Relaxed structures from a DFT study of the gas-phase reaction HfCpCl3 + Si(O)(OSiH3)2 → Hf(OSi(OSiH3)2(cyclo[CHCHCHCHCH]))Cl3; second reactant: a molecular model of a silanone, surface modeled: silica

They can include metastable forms and fragments. Learned potentials proposed many of the starting structures.

A free molecule (5 C, 3 Cl, 11 H, 1 Hf, 3 O and 3 Si atoms, singlet), relaxed in ωB97X-D3(BJ):
26
pbc="F F F"
Hf -1.956 0.219 1.434
Cl -2.996 2.305 1.176
Cl -1.95 -0.052 3.747
Cl -3.245 -1.62 0.734
O -0.065 0.18 1.064
Si 0.988 -0.373 -0.05
O 2.434 0.327 0.145
Si 2.999 1.576 1.061
H 4.405 1.821 0.662
H 2.93 1.227 2.5
H 2.185 2.792 0.804
O 1.136 -1.982 0.083
Si 0.406 -3.208 0.905
H 1.45 -4.124 1.418
H -0.501 -3.935 -0.016
H -0.378 -2.647 2.035
C 0.277 0.034 -1.746
H 0.919 -0.463 -2.49
C 0.171 1.521 -1.813
H 1.028 2.192 -1.888
C -1.13 1.881 -1.675
H -1.518 2.899 -1.618
C -1.952 0.671 -1.587
H -3.043 0.654 -1.523
C -1.139 -0.424 -1.682
H -1.453 -1.469 -1.68
